Relaxed structures: Fm-3m GeTe(100) on P4mm PbTiO3(210)

2 cells of GeTe(100) on 1 of PbTiO3(210), with [011] along [001]; the film is strained by +3.6% and −1.7% in the plane and +0.1% along its normal. The learned potential PET-MAD placed the film on the substrate, for up to three pairs of terminations. DFT then relaxed up to 6 Å on each side of the interface, with the rest of the substrate held and the rest of the film rigid, and the same atoms of each slab alone.

The interface (16 Ge, 33 O, 11 Pb, 16 Te and 11 Ti atoms), relaxed in r2SCAN+rVV10:
87
Lattice="4.1329 0 0 0 8.7102 0 0 0 56" pbc="T T F"
O 2.487 1.316 7.21
Pb 0.225 5.2 7.617
O 2.536 7.063 8.22
O 0.367 2.899 8.256
Pb 3.989 0.124 8.404
Ti 2.187 2.605 8.375
O 2.481 4.507 8.722
O 0.429 6.029 9.794
Ti 2.269 6.264 9.831
O 2.516 1.748 9.959
Pb 0.052 3.524 10.943
O 2.512 7.815 10.864
O 2.556 5.167 11.631
Ti 2.203 0.833 11.667
O 0.447 0.874 11.711
O 2.542 2.613 12.533
Pb 0.016 6.968 12.533
O 2.542 0 13.404
O 0.443 4.355 13.404
Ti 2.231 4.355 13.404
Pb 0.016 1.742 14.275
O 2.542 6.097 14.275
O 2.542 3.484 15.146
O 0.443 7.839 15.146
Ti 2.231 7.839 15.146
O 2.542 0.871 16.017
Pb 0.016 5.226 16.017
O 0.443 2.613 16.888
Ti 2.231 2.613 16.888
O 2.542 6.968 16.888
Pb 0.016 0 17.759
O 2.542 4.355 17.759
O 2.542 1.742 18.63
O 0.443 6.097 18.63
Ti 2.231 6.097 18.63
Pb 0.016 3.484 19.501
O 2.542 7.839 19.501
O 0.443 0.871 20.372
Ti 2.231 0.871 20.372
O 2.542 5.226 20.372
Pb 0.021 6.99 21.249
O 2.535 2.622 21.289
O 2.552 0.004 22.074
Ti 2.236 4.377 22.103
O 0.458 4.369 22.153
Pb 0.076 1.624 22.944
O 2.552 6.12 22.94
O 0.443 7.825 23.76
Ti 2.217 7.807 23.879
O 2.514 3.67 23.984
O 2.467 0.893 24.588
Pb 0.139 5.288 24.686
Ti 2.187 2.481 25.383
O 0.437 2.71 25.442
O 2.491 6.9 25.541
Ge 2.499 7.191 27.391
Te 0.443 0.364 27.681
Ge 2.558 3.12 28.008
Te 0.463 4.908 28.066
Ge 0.453 0.434 30.468
Te 2.514 2.426 30.587
Ge 0.444 4.993 30.948
Te 2.511 6.86 30.958
Te 0.456 0.334 33.858
Ge 2.523 2.512 33.858
Te 0.456 4.689 33.858
Ge 2.523 6.867 33.858
Ge 0.456 0.334 36.834
Te 2.523 2.512 36.834
Ge 0.456 4.689 36.834
Te 2.523 6.867 36.834
Te 0.456 0.334 39.81
Ge 2.523 2.512 39.81
Te 0.456 4.689 39.81
Ge 2.523 6.867 39.81
Ge 0.456 0.334 42.786
Te 2.523 2.512 42.786
Ge 0.456 4.689 42.786
Te 2.523 6.867 42.786
Te 0.456 0.198 45.847
Te 0.456 4.553 45.847
Ge 2.52 2.638 45.937
Ge 2.52 6.993 45.937
Ge 0.459 0.527 48.623
Ge 0.459 4.882 48.623
Te 2.526 2.361 48.776
Te 2.526 6.716 48.776

The strained slab of Fm-3m GeTe(100) alone (16 Ge and 16 Te atoms), relaxed in r2SCAN+rVV10:
32
Lattice="4.1329 0 0 0 8.7102 0 0 0 34.56" pbc="T T F"
Te 0.471 0.293 6.833
Te 0.471 4.649 6.832
Ge 2.538 2.787 7.039
Ge 2.538 7.141 7.038
Ge 0.469 0.547 9.648
Ge 0.469 4.902 9.648
Te 2.535 2.491 9.779
Te 2.535 6.846 9.779
Te 0.47 0.402 12.817
Ge 2.537 2.58 12.817
Te 0.47 4.757 12.817
Ge 2.537 6.935 12.817
Ge 0.47 0.402 15.793
Te 2.537 2.58 15.793
Ge 0.47 4.757 15.793
Te 2.537 6.935 15.793
Te 0.47 0.402 18.769
Ge 2.537 2.58 18.769
Te 0.47 4.757 18.769
Ge 2.537 6.935 18.769
Ge 0.47 0.402 21.745
Te 2.537 2.58 21.745
Ge 0.47 4.757 21.745
Te 2.537 6.935 21.745
Te 0.47 0.266 24.806
Te 0.47 4.621 24.806
Ge 2.534 2.705 24.896
Ge 2.534 7.06 24.896
Ge 0.473 0.595 27.582
Ge 0.473 4.95 27.582
Te 2.54 2.428 27.735
Te 2.54 6.784 27.735

The interface (16 Ge, 33 O, 11 Pb, 16 Te and 11 Ti atoms), relaxed in r2SCAN+rVV10:
87
Lattice="4.1329 0 0 0 8.7102 0 0 0 56" pbc="T T F"
O 0.549 2.516 7.072
Ti 2.258 2.722 7.529
O 2.388 7.176 7.464
Pb 0.102 8.415 8.116
O 2.443 4.346 8.203
O 2.506 1.66 8.95
Ti 2.212 6.16 8.908
O 0.398 6.185 9.108
O 2.563 7.834 10.003
Pb 0.036 3.622 10.06
Ti 2.231 0.823 10.806
O 0.466 0.871 10.765
O 2.557 5.187 10.824
O 2.568 2.607 11.641
Pb 0.001 6.95 11.633
O 2.542 0 12.544
O 0.443 4.355 12.544
Ti 2.231 4.355 12.544
Pb 0.016 1.742 13.415
O 2.542 6.097 13.415
O 2.542 3.484 14.286
O 0.443 7.839 14.286
Ti 2.231 7.839 14.286
O 2.542 0.871 15.157
Pb 0.016 5.226 15.157
O 0.443 2.613 16.028
Ti 2.231 2.613 16.028
O 2.542 6.968 16.028
Pb 0.016 0 16.899
O 2.542 4.355 16.899
O 2.542 1.742 17.77
O 0.443 6.097 17.77
Ti 2.231 6.097 17.77
Pb 0.016 3.484 18.641
O 2.542 7.839 18.641
O 0.443 0.871 19.512
Ti 2.231 0.871 19.512
O 2.542 5.226 19.512
O 2.542 2.617 20.379
Pb 0.007 6.94 20.408
O 0.444 4.341 21.215
Ti 2.204 4.386 21.244
O 2.542 0.063 21.284
Pb 0.063 1.689 21.987
O 2.499 6.117 22.039
O 2.503 3.507 23.005
Ti 2.244 7.695 23.029
O 0.427 7.859 23.038
O 2.504 0.764 24.095
Ti 2.194 2.582 24.519
O 0.411 2.425 24.633
Pb 4.093 5.235 24.598
O 2.509 6.891 24.678
Pb 0.189 8.659 25.391
O 2.53 3.89 25.847
Ge 2.509 3.864 27.739
Te 0.455 1.955 28.016
Te 0.422 6.183 27.963
Ge 2.468 8.075 28.104
Ge 0.445 1.71 30.826
Te 2.51 8.431 30.819
Ge 0.439 5.941 31.009
Te 2.51 4.055 31.053
Te 0.456 1.893 33.944
Ge 2.523 4.071 33.944
Te 0.456 6.249 33.944
Ge 2.523 8.426 33.944
Ge 0.456 1.893 36.92
Te 2.523 4.071 36.92
Ge 0.456 6.249 36.92
Te 2.523 8.426 36.92
Te 0.456 1.893 39.896
Ge 2.523 4.071 39.896
Te 0.456 6.249 39.896
Ge 2.523 8.426 39.896
Ge 0.456 1.893 42.872
Te 2.523 4.071 42.872
Ge 0.456 6.249 42.872
Te 2.523 8.426 42.872
Te 0.456 1.757 45.933
Te 0.456 6.112 45.933
Ge 2.52 4.197 46.024
Ge 2.52 8.552 46.024
Ge 0.459 2.086 48.71
Ge 0.459 6.441 48.71
Te 2.526 3.92 48.862
Te 2.526 8.275 48.862
